Relaxed structures: P6/mmm CoSn(10-10) on P-6m2 LiPd(10-10)

4 cells of CoSn(10-10) on 8 of LiPd(10-10), with [1-21-3] along [2-42-3]; the film is strained by +3.0% and +1.3% in the plane and −1.2% along its normal. The learned potential PET-MAD placed the film on the substrate, for up to three pairs of terminations. DFT then relaxed up to 6 Å on each side of the interface, with the rest of the substrate held and the rest of the film rigid, and the same atoms of each slab alone.

The interface (36 Co, 40 Li, 40 Pd and 36 Sn atoms), relaxed in r2SCAN+rVV10:
152
Lattice="5.5204 4.1274 0 -5.5204 12.3823 0 0 0 38.4" pbc="T T F"
Li -0.007 4.125 7.146
Li 2.753 4.125 7.146
Li 5.513 4.125 7.146
Li -2.768 8.252 7.146
Li -0.007 8.252 7.146
Li 2.753 8.252 7.146
Li -2.768 12.38 7.146
Li -0.007 12.38 7.146
Pd 1.373 2.061 8.102
Pd -1.387 6.188 8.102
Pd 1.373 6.188 8.102
Pd 4.133 6.188 8.102
Pd -4.147 10.316 8.102
Pd -1.387 10.316 8.102
Pd 1.373 10.316 8.102
Pd -1.387 14.443 8.102
Li -1.376 4.127 9.623
Li 1.384 4.127 9.623
Li 4.144 4.127 9.623
Li -1.376 8.254 9.623
Li 1.384 8.254 9.623
Li -4.136 12.382 9.623
Li -1.376 12.382 9.623
Li 1.384 12.382 9.623
Pd 0 2.063 10.461
Pd 2.76 2.063 10.461
Pd 0 6.19 10.461
Pd 2.76 6.19 10.461
Pd -2.761 10.317 10.461
Pd 0 10.317 10.461
Pd 2.76 10.317 10.461
Pd 0 14.445 10.461
Li 0 0 12.033
Li 0 4.127 12.033
Li 2.76 4.127 12.033
Li -2.76 8.255 12.033
Li 0 8.255 12.033
Li 2.76 8.255 12.033
Li -2.76 12.382 12.033
Li 0 12.382 12.033
Pd 1.382 2.067 12.807
Pd -1.381 6.203 12.84
Pd 1.365 6.199 12.837
Pd 4.141 6.182 12.807
Pd -4.122 10.298 12.822
Pd -1.388 10.316 12.837
Pd 1.39 10.317 12.851
Pd -1.381 14.451 12.865
Li -1.385 4.133 14.412
Li -1.372 8.278 14.445
Li -4.094 12.355 14.352
Li -1.328 12.398 14.415
Li 1.438 4.137 14.485
Li 1.406 12.369 14.492
Li 1.379 8.261 14.609
Li 4.109 4.085 14.704
Pd 0.005 2.105 15.118
Pd 2.79 6.194 15.133
Pd -0.014 6.139 15.212
Pd -2.717 6.201 15.227
Pd -2.755 10.339 15.247
Pd -0.013 10.365 15.177
Pd -2.825 14.392 15.212
Pd 0.079 14.419 15.172
Li -5.155 12.574 16.636
Li -2.268 12.476 16.784
Li 0.188 4.015 16.903
Li -0.247 8.091 16.885
Li -2.916 8.195 16.921
Li 3.106 8.222 16.945
Pd -1.286 14.932 17.282
Pd 4.2 5.97 17.446
Pd 1.477 6.371 17.407
Pd 1.343 9.934 17.399
Pd -1.32 10.245 17.546
Pd -4.047 10.735 17.773
Li 0.168 12.442 17.822
Pd -1.35 6.126 17.857
Li 2.482 4.064 18.013
Pd 1.697 1.323 18.318
Co 4.834 4.388 19.341
Sn 1.346 8.123 19.442
Co -2.141 11.735 19.427
Sn -0.043 2.962 19.502
Co 0.633 5.44 19.458
Sn -2.786 9.135 19.535
Co 2.1 10.809 19.462
Sn -1.464 14.238 19.652
Sn -0.035 11.203 20.739
Sn 2.772 4.999 20.752
Sn -1.404 6.041 20.778
Sn -4.187 12.225 20.78
Co 1.007 6.785 21.626
Co 1.706 9.42 21.627
Co -0.39 1.622 21.655
Co 0.308 4.26 21.704
Co -3.118 7.821 21.719
Co -2.428 10.455 21.685
Co -1.046 15.607 21.716
Co -1.756 12.936 21.754
Sn 3.417 7.58 22.347
Sn 2.036 2.427 22.373
Sn -0.701 8.624 22.353
Sn 0.672 13.763 22.385
Co -0.034 2.931 23.889
Sn 4.803 4.496 23.903
Sn 0.671 5.525 23.888
Co 1.358 8.099 23.869
Co -2.773 9.133 23.896
Sn 2.046 10.669 23.892
Sn -2.094 11.694 23.926
Co -1.404 14.293 23.904
Sn 2.047 2.422 25.387
Sn 3.427 7.582 25.387
Sn -0.713 8.614 25.387
Sn 0.667 13.773 25.387
Co -0.369 1.648 26.119
Co 0.322 4.229 26.119
Co 1.011 6.808 26.119
Co -3.13 7.839 26.119
Co 1.702 9.388 26.119
Co -2.438 10.42 26.119
Co -1.75 12.999 26.119
Co -1.058 15.579 26.119
Sn 2.736 5.003 26.89
Sn -1.404 6.035 26.89
Sn -0.024 11.195 26.89
Sn -4.165 12.226 26.89
Sn -0.019 2.936 28.292
Sn 1.361 8.095 28.292
Sn -2.779 9.127 28.292
Sn -1.399 14.286 28.292
Co 4.806 4.487 28.385
Co 0.665 5.519 28.385
Co 2.046 10.678 28.385
Co -2.095 11.71 28.385
Sn 2.735 4.998 29.99
Sn -1.405 6.03 29.99
Sn -0.025 11.189 29.99
Sn -4.165 12.221 29.99
Co -0.359 1.714 30.455
Co 0.308 4.154 30.454
Co 1.021 6.873 30.455
Co -3.119 7.905 30.455
Co 1.689 9.314 30.454
Co -2.452 10.346 30.454
Co -1.739 13.064 30.455
Co -1.072 15.505 30.454
Sn 2.044 2.419 31.311
Sn 3.424 7.578 31.311
Sn -0.716 8.61 31.311
Sn 0.664 13.769 31.311

The strained slab of P6/mmm CoSn(10-10) alone (36 Co and 36 Sn atoms), relaxed in r2SCAN+rVV10:
72
Lattice="5.5204 4.1274 0 -5.5204 12.3823 0 0 0 25.6" pbc="T T F"
Sn -0.006 2.93 6.906
Co 4.821 4.479 6.915
Co 0.681 5.511 6.915
Sn 1.374 8.089 6.906
Sn -2.766 9.121 6.906
Co 2.061 10.67 6.915
Co -2.08 11.702 6.915
Sn -1.386 14.281 6.906
Sn 2.751 4.994 8.18
Sn -1.39 6.026 8.18
Sn -0.01 11.185 8.18
Sn -4.15 12.217 8.18
Co -0.36 1.611 9.094
Co 0.341 4.25 9.094
Co 1.02 6.771 9.094
Co -3.121 7.802 9.094
Co 1.721 9.409 9.094
Co -2.419 10.441 9.094
Co -1.741 12.962 9.094
Co -1.039 15.6 9.094
Sn 2.061 2.415 9.76
Sn 3.441 7.574 9.76
Sn -0.7 8.606 9.76
Sn 0.68 13.765 9.76
Co -0.009 2.931 11.295
Sn 4.82 4.479 11.31
Sn 0.68 5.511 11.31
Co 1.371 8.09 11.295
Co -2.769 9.122 11.295
Sn 2.06 10.67 11.31
Sn -2.08 11.702 11.31
Co -1.389 14.281 11.295
Sn 2.061 2.415 12.793
Sn 3.441 7.574 12.793
Sn -0.7 8.606 12.793
Sn 0.68 13.765 12.793
Co -0.356 1.641 13.524
Co 0.335 4.221 13.524
Co 1.024 6.8 13.524
Co -3.116 7.832 13.524
Co 1.716 9.38 13.524
Co -2.425 10.412 13.524
Co -1.736 12.991 13.524
Co -1.045 15.572 13.524
Sn 2.749 4.996 14.296
Sn -1.391 6.028 14.296
Sn -0.011 11.187 14.296
Sn -4.151 12.219 14.296
Sn -0.006 2.928 15.698
Sn 1.375 8.088 15.698
Sn -2.766 9.119 15.698
Sn -1.386 14.279 15.698
Co 4.819 4.48 15.79
Co 0.679 5.511 15.79
Co 2.059 10.671 15.79
Co -2.082 11.703 15.79
Sn 2.749 4.991 17.395
Sn -1.392 6.023 17.395
Sn -0.011 11.182 17.395
Sn -4.152 12.214 17.395
Co -0.345 1.706 17.861
Co 0.322 4.147 17.859
Co 1.035 6.866 17.861
Co -3.106 7.897 17.861
Co 1.702 9.306 17.859
Co -2.438 10.338 17.859
Co -1.726 13.057 17.861
Co -1.058 15.497 17.859
Sn 2.057 2.411 18.716
Sn 3.438 7.571 18.716
Sn -0.703 8.602 18.716
Sn 0.677 13.762 18.716

The interface (36 Co, 40 Li, 40 Pd and 36 Sn atoms), relaxed in r2SCAN+rVV10:
152
Lattice="5.5204 4.1274 0 -5.5204 12.3823 0 0 0 38.4" pbc="T T F"
Li -0.007 4.125 7.245
Li 2.753 4.125 7.245
Li 5.513 4.125 7.245
Li -2.768 8.252 7.245
Li -0.007 8.252 7.245
Li 2.753 8.252 7.245
Li -2.768 12.38 7.245
Li -0.007 12.38 7.245
Pd 1.373 2.061 8.201
Pd -1.387 6.188 8.201
Pd 1.373 6.188 8.201
Pd 4.133 6.188 8.201
Pd -4.147 10.316 8.201
Pd -1.387 10.316 8.201
Pd 1.373 10.316 8.201
Pd -1.387 14.443 8.201
Li -1.376 4.127 9.722
Li 1.384 4.127 9.722
Li 4.144 4.127 9.722
Li -1.376 8.254 9.722
Li 1.384 8.254 9.722
Li -4.136 12.382 9.722
Li -1.376 12.382 9.722
Li 1.384 12.382 9.722
Pd 0 2.063 10.56
Pd 2.76 2.063 10.56
Pd 0 6.19 10.56
Pd 2.76 6.19 10.56
Pd -2.761 10.317 10.56
Pd 0 10.317 10.56
Pd 2.76 10.317 10.56
Pd 0 14.445 10.56
Li 0 0 12.132
Li 0 4.127 12.132
Li 2.76 4.127 12.132
Li -2.76 8.255 12.132
Li 0 8.255 12.132
Li 2.76 8.255 12.132
Li -2.76 12.382 12.132
Li 0 12.382 12.132
Pd 1.339 2.074 12.904
Pd -1.345 6.191 12.949
Pd -4.145 10.318 12.904
Pd -1.378 10.319 12.909
Pd 1.424 10.309 12.895
Pd -1.381 14.444 12.917
Pd 1.38 6.189 12.98
Pd 4.108 6.195 12.95
Li -1.372 4.135 14.491
Li 1.386 8.214 14.542
Li 4.149 4.144 14.585
Li 1.368 4.168 14.566
Li -1.382 8.242 14.587
Li -4.088 12.419 14.696
Li 1.322 12.353 14.678
Pd 0.062 10.243 15.15
Li -1.38 12.389 15.132
Pd 2.712 2.144 15.167
Pd -2.804 10.276 15.21
Pd 0.04 14.492 15.236
Pd -0.047 2.094 15.282
Pd -2.715 6.174 15.275
Pd 0.014 6.228 15.418
Pd 2.747 6.16 15.404
Li 2.783 8.191 16.782
Li -0.061 4.199 16.859
Li 5.488 4.168 17.092
Li -2.744 8.231 17.082
Li 2.77 4.205 17.2
Li -0.023 8.218 17.229
Pd -1.31 10.446 17.311
Pd -1.449 14.392 17.367
Pd 1.394 2.076 17.512
Pd 1.361 10.302 17.523
Pd -4.1 10.341 17.704
Pd -1.436 6.128 17.806
Pd 4.179 6.273 17.819
Li 0.073 12.4 18.035
Pd 1.361 6.211 18.056
Li -2.784 12.417 18.055
Sn 0.797 3.703 19.417
Sn 2.205 8.68 19.373
Sn -2.013 9.743 19.602
Sn -0.522 15.009 19.615
Co -0.23 7.967 20.15
Co 0.425 10.501 20.091
Co -2.961 14.258 20.07
Co 3.237 4.425 20.154
Co -0.93 5.386 20.207
Co 3.939 7.003 20.23
Co -3.685 11.549 20.271
Co 1.151 13.194 20.258
Sn 0.174 1.095 20.712
Sn -2.695 7.149 20.707
Sn 1.505 6.2 20.832
Sn -1.27 12.376 20.771
Sn 2.873 3.101 22.338
Co 3.575 5.675 22.307
Co -0.577 6.71 22.301
Sn 0.123 9.277 22.343
Co 0.8 11.818 22.299
Co -3.325 12.943 22.303
Sn -1.26 4.134 22.396
Sn -4.025 10.311 22.425
Sn 0.12 1.031 23.792
Sn 1.498 6.19 23.837
Sn -2.645 7.222 23.79
Sn -1.262 12.381 23.803
Co 3.222 4.384 24.556
Co -0.919 5.416 24.556
Co 3.913 6.964 24.557
Co -0.227 7.996 24.557
Co 0.461 10.575 24.556
Co -3.679 11.607 24.556
Co 1.153 13.155 24.557
Co -2.987 14.187 24.557
Sn 0.808 3.611 25.288
Sn 2.188 8.77 25.288
Sn -1.952 9.802 25.288
Sn -0.572 14.961 25.288
Co 2.881 3.096 26.784
Co -1.26 4.128 26.784
Sn 3.572 5.672 26.772
Sn -0.568 6.704 26.772
Co 0.12 9.287 26.784
Co -4.02 10.319 26.784
Sn 0.812 11.863 26.772
Sn -3.329 12.895 26.772
Sn 0.807 3.61 28.305
Sn 2.187 8.769 28.305
Sn -1.953 9.801 28.305
Sn -0.573 14.96 28.305
Co 3.226 4.413 28.997
Co -0.914 5.445 28.997
Co 3.905 6.934 28.996
Co -0.236 7.966 28.996
Co 0.466 10.604 28.997
Co -3.675 11.636 28.997
Co 1.145 13.125 28.996
Co -2.996 14.157 28.996
Sn 0.116 1.03 29.877
Sn 1.496 6.19 29.877
Sn -2.645 7.222 29.877
Sn -1.265 12.381 29.877
Co 3.566 5.677 31.145
Co -0.574 6.708 31.145
Co 0.806 11.868 31.145
Co -3.334 12.9 31.145
Sn 2.88 3.094 31.196
Sn -1.26 4.126 31.196
Sn 0.12 9.285 31.196
Sn -4.02 10.317 31.196

The strained slab of P6/mmm CoSn(10-10) alone (36 Co and 36 Sn atoms), relaxed in r2SCAN+rVV10:
72
Lattice="5.5204 4.1274 0 -5.5204 12.3823 0 0 0 25.6" pbc="T T F"
Sn 0.811 3.604 6.978
Sn 2.191 8.764 6.978
Sn -1.949 9.796 6.978
Sn -0.569 14.955 6.978
Co 3.204 4.29 7.751
Co -0.936 5.322 7.751
Co 3.938 7.046 7.751
Co -0.202 8.078 7.751
Co 0.444 10.482 7.751
Co -3.697 11.513 7.751
Co 1.178 13.237 7.751
Co -2.962 14.269 7.751
Sn 0.121 1.025 8.222
Sn 1.501 6.184 8.222
Sn -2.639 7.216 8.222
Sn -1.259 12.375 8.222
Co 3.571 5.668 9.801
Co -0.569 6.7 9.801
Co 0.811 11.86 9.801
Co -3.329 12.891 9.801
Sn 2.881 3.089 9.927
Sn -1.259 4.121 9.927
Sn 0.121 9.28 9.927
Sn -4.02 10.312 9.927
Sn 0.121 1.025 11.302
Sn 1.501 6.185 11.302
Sn -2.639 7.217 11.302
Sn -1.259 12.376 11.302
Co 3.225 4.379 12.08
Co -0.915 5.41 12.08
Co 3.916 6.959 12.08
Co -0.224 7.991 12.08
Co 0.465 10.57 12.08
Co -3.676 11.602 12.08
Co 1.156 13.15 12.08
Co -2.984 14.182 12.08
Sn 0.811 3.605 12.812
Sn 2.191 8.764 12.812
Sn -1.949 9.796 12.812
Sn -0.569 14.956 12.812
Co 2.884 3.09 14.307
Co -1.257 4.122 14.307
Sn 3.575 5.667 14.295
Sn -0.565 6.699 14.295
Co 0.123 9.281 14.307
Co -4.017 10.313 14.307
Sn 0.815 11.858 14.295
Sn -3.325 12.89 14.295
Sn 0.81 3.605 15.829
Sn 2.19 8.764 15.829
Sn -1.95 9.796 15.829
Sn -0.57 14.955 15.829
Co 3.229 4.408 16.52
Co -0.911 5.44 16.52
Co 3.908 6.928 16.519
Co -0.232 7.96 16.519
Co 0.469 10.599 16.52
Co -3.671 11.631 16.52
Co 1.148 13.12 16.519
Co -2.993 14.151 16.519
Sn 0.119 1.025 17.4
Sn 1.499 6.184 17.4
Sn -2.642 7.216 17.4
Sn -1.261 12.376 17.4
Sn 2.884 3.089 18.72
Sn -1.257 4.121 18.72
Co 3.569 5.671 18.668
Co -0.571 6.703 18.668
Sn 0.123 9.28 18.72
Sn -4.017 10.312 18.72
Co 0.809 11.863 18.668
Co -3.331 12.894 18.668
